Relaxed crystal structures

GeSb4Te7 (P-3m1), relaxed in r2SCAN:
{"group": "P-3m1", "cell": {"a": 4.292, "c": 24.707}, "sites": [["Ge", "1a", 0, 0, 0], ["Sb", "2d", "1/3", "2/3", 0.1498], ["Sb", "2d", "1/3", "2/3", 0.4193], ["Te", "1b", 0, 0, 0.5], ["Te", "2c", 0, 0, 0.2182], ["Te", "2d", "1/3", "2/3", 0.6494], ["Te", "2d", "1/3", "2/3", 0.9318]]}
